Relaxed structures: Im-3m Nb(110) on P63/mmc Nb2GaC(0001)

10 cells of Nb(110) on 9 of Nb2GaC(0001), with [1-13] along [1-100]; the film is strained by +0.7% and −1.4% in the plane and +0.7% along its normal. The learned potential PET-MAD placed the film on the substrate, for up to three pairs of terminations. DFT then relaxed up to 6 Å on each side of the interface, with the rest of the substrate held and the rest of the film rigid, and the same atoms of each slab alone.

The interface (C18Ga18Nb86), relaxed in r2SCAN+rVV10:
122
Lattice="0 5.4146 0 -14.0677 -2.7073 0 0 0 38.4" pbc="T T F"
Ga -14.064 -0.906 7.67
Ga -10.938 -0.906 7.67
Ga -7.812 -0.906 7.67
Ga -12.501 1.801 7.67
Ga -9.375 1.801 7.67
Ga -6.249 1.801 7.67
Ga -3.123 1.801 7.67
Ga -4.686 4.508 7.67
Ga -1.56 4.508 7.67
Nb -12.507 -1.805 9.772
Nb -9.38 -1.805 9.772
Nb -10.944 0.902 9.772
Nb -7.817 0.902 9.772
Nb -4.691 0.902 9.772
Nb -1.565 0.902 9.772
Nb -6.254 3.609 9.772
Nb -3.128 3.609 9.772
Nb -0.002 3.61 9.772
C -12.508 0 10.996
C -9.382 0 10.996
C -6.256 0 10.996
C -3.129 0 10.996
C -0.003 0 10.996
C -10.945 2.707 10.996
C -7.819 2.707 10.996
C -4.693 2.707 10.996
C -1.566 2.707 10.996
Nb -10.944 -0.903 12.222
Nb -7.818 -0.902 12.222
Nb -4.692 -0.903 12.222
Nb -12.507 1.805 12.222
Nb -9.381 1.805 12.222
Nb -6.255 1.805 12.222
Nb -3.129 1.805 12.222
Nb -0.003 1.805 12.222
Nb -1.566 4.512 12.222
Ga -12.505 -1.805 14.384
Ga -9.378 -1.805 14.384
Ga -10.941 0.902 14.384
Ga -7.815 0.902 14.384
Ga -4.689 0.902 14.384
Ga -1.563 0.902 14.384
Ga -6.252 3.61 14.384
Ga -3.126 3.61 14.384
Ga 0 3.61 14.384
Nb -14.066 -0.904 16.535
Nb -10.942 -0.928 16.543
Nb -12.504 1.789 16.536
Nb -1.561 4.526 16.542
Nb -7.815 -0.919 16.557
Nb -4.686 -0.884 16.562
Nb -9.379 1.779 16.551
Nb -6.251 1.807 16.561
Nb -3.123 1.827 16.554
C -12.508 -0.029 17.776
C -9.389 -0.032 17.796
C -6.252 0.031 17.788
C -3.12 0.033 17.771
C -14.065 2.701 17.765
C -10.951 2.666 17.788
C -7.823 2.707 17.793
C -4.685 2.749 17.782
C -1.557 2.723 17.762
Nb -12.531 -1.851 19.022
Nb -10.982 0.839 19.03
Nb -7.85 0.899 19.02
Nb -1.544 0.929 19.011
Nb -4.669 0.974 19.018
Nb -9.422 3.559 19.029
Nb -0.004 3.597 19.013
Nb -6.266 3.656 19.02
Nb -3.092 3.668 19.014
Nb -10.68 -1.034 21.49
Nb -13.488 -0.605 21.462
Nb -3.615 0.02 21.498
Nb -6.397 0.733 21.479
Nb -9.27 1.377 21.484
Nb -12.082 1.914 21.477
Nb -2.224 2.471 21.467
Nb -4.99 3.065 21.516
Nb -7.832 3.77 21.469
Nb -0.824 4.983 21.455
Nb -12.778 -2.108 23.775
Nb -5.771 -0.819 23.845
Nb -8.547 -0.19 23.838
Nb -11.36 0.361 23.794
Nb -1.532 1.101 23.768
Nb -4.365 1.599 23.821
Nb -7.162 2.206 23.848
Nb -9.946 2.812 23.817
Nb -0.122 3.551 23.766
Nb -2.947 4.057 23.788
Nb -10.677 -1.182 26.15
Nb -13.491 -0.641 26.15
Nb -3.643 0.171 26.15
Nb -6.457 0.713 26.15
Nb -9.27 1.254 26.15
Nb -12.084 1.796 26.15
Nb -2.236 2.608 26.15
Nb -5.05 3.149 26.15
Nb -7.864 3.691 26.15
Nb -0.83 5.045 26.15
Nb -12.785 -2.129 28.508
Nb -5.752 -0.776 28.508
Nb -8.565 -0.234 28.508
Nb -11.379 0.307 28.508
Nb -1.531 1.119 28.508
Nb -4.345 1.661 28.508
Nb -7.158 2.202 28.508
Nb -9.972 2.744 28.508
Nb -0.125 3.556 28.508
Nb -2.938 4.098 28.508
Nb -10.675 -1.184 30.747
Nb -13.489 -0.642 30.747
Nb -3.641 0.17 30.747
Nb -6.455 0.711 30.747
Nb -9.268 1.253 30.747
Nb -12.082 1.794 30.747
Nb -2.234 2.606 30.747
Nb -5.048 3.148 30.747
Nb -7.861 3.689 30.747
Nb -0.828 5.043 30.747

The strained slab of Im-3m Nb(110) alone (Nb50), relaxed in r2SCAN+rVV10:
50
Lattice="0 5.4146 0 -14.0677 -2.7073 0 0 0 22.4" pbc="T T F"
Nb -10.655 -1.182 6.611
Nb -13.468 -0.641 6.611
Nb -3.621 0.171 6.611
Nb -6.435 0.713 6.611
Nb -9.248 1.254 6.611
Nb -12.062 1.796 6.611
Nb -2.214 2.608 6.611
Nb -5.028 3.15 6.61
Nb -7.841 3.691 6.611
Nb -0.807 5.045 6.611
Nb -12.765 -2.13 8.857
Nb -5.731 -0.776 8.857
Nb -8.545 -0.234 8.857
Nb -11.359 0.307 8.857
Nb -1.511 1.119 8.857
Nb -4.325 1.661 8.857
Nb -7.138 2.202 8.857
Nb -9.952 2.744 8.857
Nb -0.104 3.556 8.857
Nb -2.918 4.097 8.857
Nb -10.655 -1.182 11.198
Nb -13.469 -0.64 11.198
Nb -3.622 0.172 11.198
Nb -6.435 0.713 11.198
Nb -9.248 1.255 11.198
Nb -12.062 1.796 11.198
Nb -2.215 2.608 11.198
Nb -5.028 3.15 11.198
Nb -7.842 3.691 11.198
Nb -0.808 5.045 11.198
Nb -12.764 -2.129 13.556
Nb -5.73 -0.775 13.556
Nb -8.543 -0.234 13.556
Nb -11.357 0.308 13.556
Nb -1.51 1.12 13.556
Nb -4.323 1.661 13.556
Nb -7.137 2.203 13.556
Nb -9.95 2.744 13.556
Nb -0.103 3.557 13.556
Nb -2.916 4.098 13.556
Nb -10.653 -1.183 15.794
Nb -13.467 -0.642 15.794
Nb -3.619 0.17 15.794
Nb -6.433 0.712 15.794
Nb -9.246 1.253 15.794
Nb -12.06 1.795 15.794
Nb -2.213 2.607 15.794
Nb -5.026 3.148 15.794
Nb -7.84 3.69 15.794
Nb -0.806 5.044 15.794

The interface (C18Ga18Nb86), relaxed in r2SCAN+rVV10:
122
Lattice="0 5.4146 0 -14.0677 -2.7073 0 0 0 35.84" pbc="T T F"
Nb -14.065 -0.903 6.531
Nb -10.939 -0.903 6.531
Nb -7.813 -0.903 6.531
Nb -12.502 1.804 6.531
Nb -9.376 1.804 6.531
Nb -6.25 1.804 6.531
Nb -3.123 1.804 6.531
Nb -4.687 4.512 6.531
Nb -1.56 4.512 6.531
C -12.502 -0.001 7.694
C -9.376 -0.001 7.694
C -6.25 -0.001 7.694
C -3.123 -0.001 7.694
C -14.065 2.706 7.694
C -10.939 2.706 7.694
C -7.813 2.706 7.694
C -4.686 2.706 7.694
C -1.56 2.706 7.694
Nb -12.501 -1.804 8.905
Nb -9.375 -1.805 8.905
Nb -14.064 0.903 8.905
Nb -10.938 0.903 8.905
Nb -7.811 0.903 8.905
Nb -4.685 0.903 8.905
Nb -1.559 0.903 8.905
Nb -6.248 3.61 8.905
Nb -3.122 3.61 8.905
Ga -10.941 -0.902 11.067
Ga -7.815 -0.902 11.067
Ga -4.689 -0.902 11.067
Ga -12.505 1.805 11.067
Ga -9.378 1.805 11.067
Ga -6.252 1.805 11.067
Ga -3.126 1.805 11.067
Ga 0 1.805 11.067
Ga -1.563 4.512 11.067
Nb -12.484 -1.813 13.214
Nb -9.372 -1.779 13.247
Nb -14.058 0.882 13.194
Nb -10.925 0.91 13.24
Nb -7.817 0.93 13.242
Nb -4.696 0.909 13.214
Nb -1.563 0.885 13.191
Nb -6.256 3.63 13.228
Nb -3.132 3.602 13.202
C -12.504 -0.023 14.438
C -3.115 -0.014 14.423
C -4.678 2.717 14.442
C -1.56 2.68 14.408
C -0.001 5.382 14.403
C -9.381 0.029 14.507
C -6.239 0.027 14.464
C -10.936 2.724 14.482
C -7.805 2.746 14.484
Nb -12.512 1.772 15.641
Nb -3.113 1.782 15.64
Nb -0.003 1.751 15.619
Nb -1.552 4.471 15.628
Nb -10.945 -0.886 15.718
Nb -7.787 -0.851 15.697
Nb -4.669 -0.898 15.665
Nb -6.229 1.837 15.681
Nb -9.359 1.856 15.712
Ga -1.676 0.737 17.83
Ga -0.163 3.333 17.822
Ga -3.113 3.531 17.83
Ga -12.898 -2.102 17.852
Ga -9.352 -1.377 17.907
Ga -4.655 0.902 17.855
Ga -7.756 1.137 17.896
Ga -11.034 1.239 17.862
Ga -6.179 3.68 17.878
Nb -11.268 -1.936 20.049
Nb -2.95 1.794 20.044
Nb -1.512 4.329 20.032
Nb -4.355 -0.765 20.056
Nb -7.122 -0.308 20.101
Nb -9.861 0.394 20.129
Nb -12.713 1.131 20.067
Nb -0.101 1.423 20.08
Nb -5.754 2.132 20.092
Nb -8.485 2.736 20.118
Nb -9.215 -1.094 22.433
Nb -12.033 -0.492 22.394
Nb -2.182 0.311 22.376
Nb -4.976 0.786 22.412
Nb -7.796 1.327 22.432
Nb -10.628 1.922 22.416
Nb -13.435 2.508 22.381
Nb -0.78 2.785 22.384
Nb -3.584 3.252 22.392
Nb -6.382 3.76 22.427
Nb -11.32 -2.015 24.727
Nb -4.287 -0.661 24.727
Nb -7.1 -0.12 24.727
Nb -9.914 0.422 24.727
Nb -12.727 0.963 24.727
Nb -0.066 1.234 24.727
Nb -2.88 1.775 24.727
Nb -5.693 2.317 24.727
Nb -8.507 2.858 24.727
Nb -1.473 4.212 24.727
Nb -9.208 -1.067 27.085
Nb -12.022 -0.525 27.085
Nb -2.175 0.287 27.085
Nb -4.988 0.828 27.085
Nb -7.802 1.37 27.085
Nb -10.615 1.911 27.085
Nb -13.429 2.453 27.085
Nb -0.768 2.723 27.085
Nb -3.581 3.265 27.085
Nb -6.395 3.806 27.085
Nb -11.318 -2.017 29.323
Nb -4.284 -0.663 29.323
Nb -7.098 -0.122 29.323
Nb -9.912 0.42 29.323
Nb -12.725 0.962 29.323
Nb -0.064 1.232 29.323
Nb -2.878 1.774 29.323
Nb -5.691 2.315 29.323
Nb -8.505 2.857 29.323
Nb -1.471 4.21 29.323
